Relaxed structures from a DFT study of SiCl(CH3)3 adsorbed on Co(0001)

They can include metastable forms and reference structures, such as a clean host or a free molecule. Learned potentials proposed many of the starting structures, and made any amorphous part.

A slab (C3ClCo64H9Si, net moment 103.9 μB), relaxed in rev-vdW-DF2 with the first 32 atoms held:
78
Lattice="9.913 0 0 -4.9565 8.5849 0 0 0 25" pbc="T T F"
Co 0 1.431 6
Co 2.478 1.431 6
Co 4.957 1.431 6
Co 7.435 1.431 6
Co -1.239 3.577 6
Co 1.239 3.577 6
Co 3.717 3.577 6
Co 6.196 3.577 6
Co -2.478 5.723 6
Co 0 5.723 6
Co 2.478 5.723 6
Co 4.957 5.723 6
Co -3.717 7.87 6
Co -1.239 7.87 6
Co 1.239 7.87 6
Co 3.717 7.87 6
Co 1.239 0.715 8.001
Co 3.717 0.715 8.001
Co 6.196 0.715 8.001
Co 8.674 0.715 8.001
Co 0 2.862 8.001
Co 2.478 2.862 8.001
Co 4.957 2.862 8.001
Co 7.435 2.862 8.001
Co -1.239 5.008 8.001
Co 1.239 5.008 8.001
Co 3.717 5.008 8.001
Co 6.196 5.008 8.001
Co -2.478 7.154 8.001
Co 0 7.154 8.001
Co 2.478 7.154 8.001
Co 4.957 7.154 8.001
Co 0.012 1.424 10.035
Co 2.487 1.424 10.038
Co 4.966 1.425 10.04
Co 7.444 1.425 10.038
Co -1.23 3.571 10.035
Co 3.729 3.57 10.036
Co 6.205 3.571 10.038
Co -2.468 5.72 10.036
Co 4.966 5.719 10.037
Co -3.707 7.864 10.041
Co -1.23 7.862 10.039
Co 1.248 7.865 10.037
Co 3.728 7.862 10.037
Co 1.25 3.584 10.055
Co 0.021 5.711 10.057
Co 2.477 5.71 10.056
Co 1.246 0.709 11.98
Co 3.724 0.711 11.984
Co 6.203 0.715 11.982
Co 8.68 0.712 11.979
Co -0.003 2.844 11.967
Co 2.494 2.843 11.972
Co 4.967 2.856 11.983
Co 7.438 2.855 11.979
Co -1.25 5.002 11.968
Co 3.743 5.003 11.969
Co 6.203 5.003 11.98
Co -2.473 7.151 11.982
Co -0.002 7.165 11.973
Co 2.494 7.166 11.969
Co 4.966 7.152 11.983
Co 1.24 5.001 12.073
H -0.315 2.252 14.579
H -1.913 4.924 14.589
Cl 1.526 5.173 14.58
C 0.06 2.472 15.593
C -1.541 5.142 15.606
H 1.062 2.026 15.686
H -1.463 6.234 15.71
Si 0.09 4.303 15.923
H -0.613 1.972 16.309
H -2.297 4.775 16.32
C 0.785 4.711 17.609
H 1.782 4.268 17.745
H 0.868 5.798 17.753
H 0.122 4.311 18.393

A slab (C3ClCo64H9Si, net moment 103.9 μB), relaxed in rev-vdW-DF2 with the first 32 atoms held:
78
Lattice="9.913 0 0 -4.9565 8.5849 0 0 0 25" pbc="T T F"
Co 0 1.431 6
Co 2.478 1.431 6
Co 4.957 1.431 6
Co 7.435 1.431 6
Co -1.239 3.577 6
Co 1.239 3.577 6
Co 3.717 3.577 6
Co 6.196 3.577 6
Co -2.478 5.723 6
Co 0 5.723 6
Co 2.478 5.723 6
Co 4.957 5.723 6
Co -3.717 7.87 6
Co -1.239 7.87 6
Co 1.239 7.87 6
Co 3.717 7.87 6
Co 1.239 0.715 8.001
Co 3.717 0.715 8.001
Co 6.196 0.715 8.001
Co 8.674 0.715 8.001
Co 0 2.862 8.001
Co 2.478 2.862 8.001
Co 4.957 2.862 8.001
Co 7.435 2.862 8.001
Co -1.239 5.008 8.001
Co 1.239 5.008 8.001
Co 3.717 5.008 8.001
Co 6.196 5.008 8.001
Co -2.478 7.154 8.001
Co 0 7.154 8.001
Co 2.478 7.154 8.001
Co 4.957 7.154 8.001
Co 0.009 1.426 10.037
Co 2.489 1.424 10.037
Co 4.967 1.425 10.041
Co 7.445 1.423 10.04
Co -1.229 3.571 10.04
Co 1.249 3.571 10.038
Co 3.729 3.57 10.035
Co 6.205 3.571 10.038
Co -2.466 5.716 10.036
Co 0.01 5.717 10.038
Co 2.487 5.717 10.035
Co -1.229 7.865 10.038
Co 1.25 7.866 10.037
Co 4.968 5.731 10.055
Co -3.718 7.857 10.056
Co 3.739 7.857 10.057
Co 1.256 0.728 11.968
Co 3.728 0.714 11.983
Co 6.202 0.712 11.983
Co 8.673 0.726 11.973
Co 0.008 2.862 11.982
Co 2.486 2.859 11.979
Co 4.964 2.855 11.98
Co 7.442 2.858 11.984
Co -1.228 5.002 11.983
Co 1.243 5.002 11.979
Co 3.715 4.991 11.967
Co 6.212 4.989 11.971
Co -2.451 7.15 11.969
Co 0.008 7.15 11.98
Co 2.469 7.148 11.969
Co 4.959 7.148 12.073
H 3.544 4.339 14.591
H 1.834 6.94 14.602
Cl 5.257 7.337 14.574
C 3.916 4.578 15.602
C 2.2 7.176 15.616
H 4.937 4.177 15.689
H 2.231 8.271 15.718
Si 3.867 6.41 15.927
H 3.271 4.051 16.325
H 1.464 6.779 16.334
C 4.554 6.853 17.608
H 5.571 6.456 17.738
H 4.589 7.943 17.748
H 3.916 6.426 18.398

A slab (C3ClCo64H9Si, net moment 103.9 μB), relaxed in rev-vdW-DF2 with the first 32 atoms held:
78
Lattice="9.913 0 0 -4.9565 8.5849 0 0 0 25" pbc="T T F"
Co 0 1.431 6
Co 2.478 1.431 6
Co 4.957 1.431 6
Co 7.435 1.431 6
Co -1.239 3.577 6
Co 1.239 3.577 6
Co 3.717 3.577 6
Co 6.196 3.577 6
Co -2.478 5.723 6
Co 0 5.723 6
Co 2.478 5.723 6
Co 4.957 5.723 6
Co -3.717 7.87 6
Co -1.239 7.87 6
Co 1.239 7.87 6
Co 3.717 7.87 6
Co 1.239 0.715 8.001
Co 3.717 0.715 8.001
Co 6.196 0.715 8.001
Co 8.674 0.715 8.001
Co 0 2.862 8.001
Co 2.478 2.862 8.001
Co 4.957 2.862 8.001
Co 7.435 2.862 8.001
Co -1.239 5.008 8.001
Co 1.239 5.008 8.001
Co 3.717 5.008 8.001
Co 6.196 5.008 8.001
Co -2.478 7.154 8.001
Co 0 7.154 8.001
Co 2.478 7.154 8.001
Co 4.957 7.154 8.001
Co 0.011 1.424 10.036
Co 2.488 1.425 10.038
Co 4.966 1.424 10.035
Co 1.249 3.573 10.037
Co 3.728 3.573 10.036
Co -2.468 5.719 10.036
Co 0.01 5.716 10.039
Co 2.488 5.718 10.041
Co 4.965 5.716 10.036
Co -3.708 7.864 10.038
Co -1.229 7.863 10.039
Co 1.25 7.863 10.038
Co 3.726 7.863 10.037
Co 7.445 1.438 10.056
Co -1.241 3.564 10.056
Co 6.217 3.565 10.056
Co 1.25 0.709 11.983
Co 3.722 0.709 11.98
Co 6.194 0.697 11.971
Co 8.691 0.694 11.968
Co 0.027 2.858 11.968
Co 2.486 2.858 11.98
Co 4.947 2.856 11.968
Co -1.225 5.018 11.972
Co 1.249 5.005 11.983
Co 3.723 5.004 11.98
Co 6.195 5.018 11.97
Co 0.007 7.15 11.984
Co 2.485 7.146 11.983
Co 4.964 7.149 11.98
Co -2.471 7.153 11.981
Co 7.438 2.858 12.073
H 4.295 2.711 14.596
Cl 7.747 2.682 14.578
H 5.729 5.474 14.613
C 4.685 2.502 15.607
C 6.114 5.268 15.626
H 4.833 1.415 15.692
H -2.828 5.775 15.728
Si 6.26 3.438 15.933
H 3.911 2.807 16.33
H 5.409 5.715 16.346
C 6.982 3.05 17.613
H 7.131 1.968 17.74
H -1.963 3.551 17.755
H 6.297 3.396 18.404

A slab (C3ClCo64H9Si, net moment 103.9 μB), relaxed in rev-vdW-DF2 with the first 32 atoms held:
78
Lattice="9.913 0 0 -4.9565 8.5849 0 0 0 25" pbc="T T F"
Co 0 1.431 6
Co 2.478 1.431 6
Co 4.957 1.431 6
Co 7.435 1.431 6
Co -1.239 3.577 6
Co 1.239 3.577 6
Co 3.717 3.577 6
Co 6.196 3.577 6
Co -2.478 5.723 6
Co 0 5.723 6
Co 2.478 5.723 6
Co 4.957 5.723 6
Co -3.717 7.87 6
Co -1.239 7.87 6
Co 1.239 7.87 6
Co 3.717 7.87 6
Co 1.239 0.715 8.001
Co 3.717 0.715 8.001
Co 6.196 0.715 8.001
Co 8.674 0.715 8.001
Co 0 2.862 8.001
Co 2.478 2.862 8.001
Co 4.957 2.862 8.001
Co 7.435 2.862 8.001
Co -1.239 5.008 8.001
Co 1.239 5.008 8.001
Co 3.717 5.008 8.001
Co 6.196 5.008 8.001
Co -2.478 7.154 8.001
Co 0 7.154 8.001
Co 2.478 7.154 8.001
Co 4.957 7.154 8.001
Co 0.01 1.425 10.041
Co 2.486 1.423 10.036
Co 4.966 1.426 10.035
Co 7.446 1.424 10.035
Co -1.228 3.571 10.037
Co 1.247 3.57 10.037
Co 3.727 3.572 10.038
Co 6.206 3.572 10.038
Co -2.47 5.717 10.037
Co 2.49 5.717 10.036
Co 4.966 5.717 10.04
Co -3.707 7.865 10.039
Co 3.727 7.864 10.038
Co 0.01 5.731 10.056
Co -1.218 7.857 10.057
Co 1.238 7.856 10.055
Co 1.244 0.712 11.982
Co 3.717 0.727 11.968
Co 6.209 0.726 11.968
Co 8.683 0.712 11.98
Co 0.007 2.854 11.983
Co 2.486 2.857 11.98
Co 4.964 2.861 11.979
Co 7.441 2.857 11.979
Co -1.242 4.987 11.968
Co 1.257 4.987 11.968
Co 3.728 5.001 11.983
Co 6.199 5.001 11.982
Co -2.488 7.15 11.973
Co 2.502 7.149 11.972
Co 4.963 7.15 11.984
Co 0.006 7.155 12.073
H 3.364 1.268 14.601
H 6.475 1.32 14.591
Cl 0.01 6.801 14.574
C 3.374 0.831 15.614
C 6.487 0.879 15.603
H 2.487 0.187 15.713
H 7.394 0.263 15.691
Si -0.01 8.471 15.927
H 3.286 1.662 16.334
H 6.557 1.71 16.325
C 0.009 7.654 17.608
H -0.871 7.01 17.746
H 0.911 7.039 17.739
H 0 8.421 18.398

A slab (C3ClCo64H9Si, net moment 103.9 μB), relaxed in rev-vdW-DF2 with the first 32 atoms held:
78
Lattice="9.913 0 0 -4.9565 8.5849 0 0 0 25" pbc="T T F"
Co 0 1.431 6
Co 2.478 1.431 6
Co 4.957 1.431 6
Co 7.435 1.431 6
Co -1.239 3.577 6
Co 1.239 3.577 6
Co 3.717 3.577 6
Co 6.196 3.577 6
Co -2.478 5.723 6
Co 0 5.723 6
Co 2.478 5.723 6
Co 4.957 5.723 6
Co -3.717 7.87 6
Co -1.239 7.87 6
Co 1.239 7.87 6
Co 3.717 7.87 6
Co 1.239 0.715 8.001
Co 3.717 0.715 8.001
Co 6.196 0.715 8.001
Co 8.674 0.715 8.001
Co 0 2.862 8.001
Co 2.478 2.862 8.001
Co 4.957 2.862 8.001
Co 7.435 2.862 8.001
Co -1.239 5.008 8.001
Co 1.239 5.008 8.001
Co 3.717 5.008 8.001
Co 6.196 5.008 8.001
Co -2.478 7.154 8.001
Co 0 7.154 8.001
Co 2.478 7.154 8.001
Co 4.957 7.154 8.001
Co 0.009 1.424 10.036
Co 4.968 1.424 10.036
Co 7.444 1.425 10.038
Co -1.229 3.573 10.036
Co 6.205 3.573 10.037
Co -2.469 5.718 10.041
Co 0.008 5.716 10.036
Co 2.488 5.719 10.036
Co 4.967 5.716 10.039
Co -3.706 7.863 10.038
Co -1.231 7.863 10.037
Co 1.249 7.864 10.038
Co 3.728 7.863 10.039
Co 2.488 1.438 10.056
Co 1.26 3.565 10.056
Co 3.715 3.565 10.056
Co 1.237 0.697 11.971
Co 3.734 0.694 11.969
Co 6.207 0.709 11.983
Co 8.678 0.709 11.98
Co -0.01 2.856 11.968
Co 4.984 2.858 11.968
Co 7.443 2.858 11.98
Co -1.234 5.004 11.98
Co 1.238 5.018 11.969
Co 3.732 5.018 11.972
Co 6.205 5.005 11.983
Co -2.471 7.147 11.983
Co 0.007 7.149 11.98
Co 4.963 7.15 11.984
Co 2.486 7.153 11.981
Co 2.482 2.858 12.073
H -0.658 2.689 14.598
Cl 2.794 2.694 14.579
H 0.747 5.467 14.607
C -0.265 2.488 15.61
C 1.136 5.268 15.62
H -0.106 1.403 15.7
H 2.102 5.785 15.719
Si 1.3 3.441 15.933
H -1.043 2.788 16.332
H 0.428 5.71 16.34
C 2.028 3.066 17.613
H 2.187 1.986 17.744
H 2.991 3.576 17.751
H 1.341 3.409 18.403
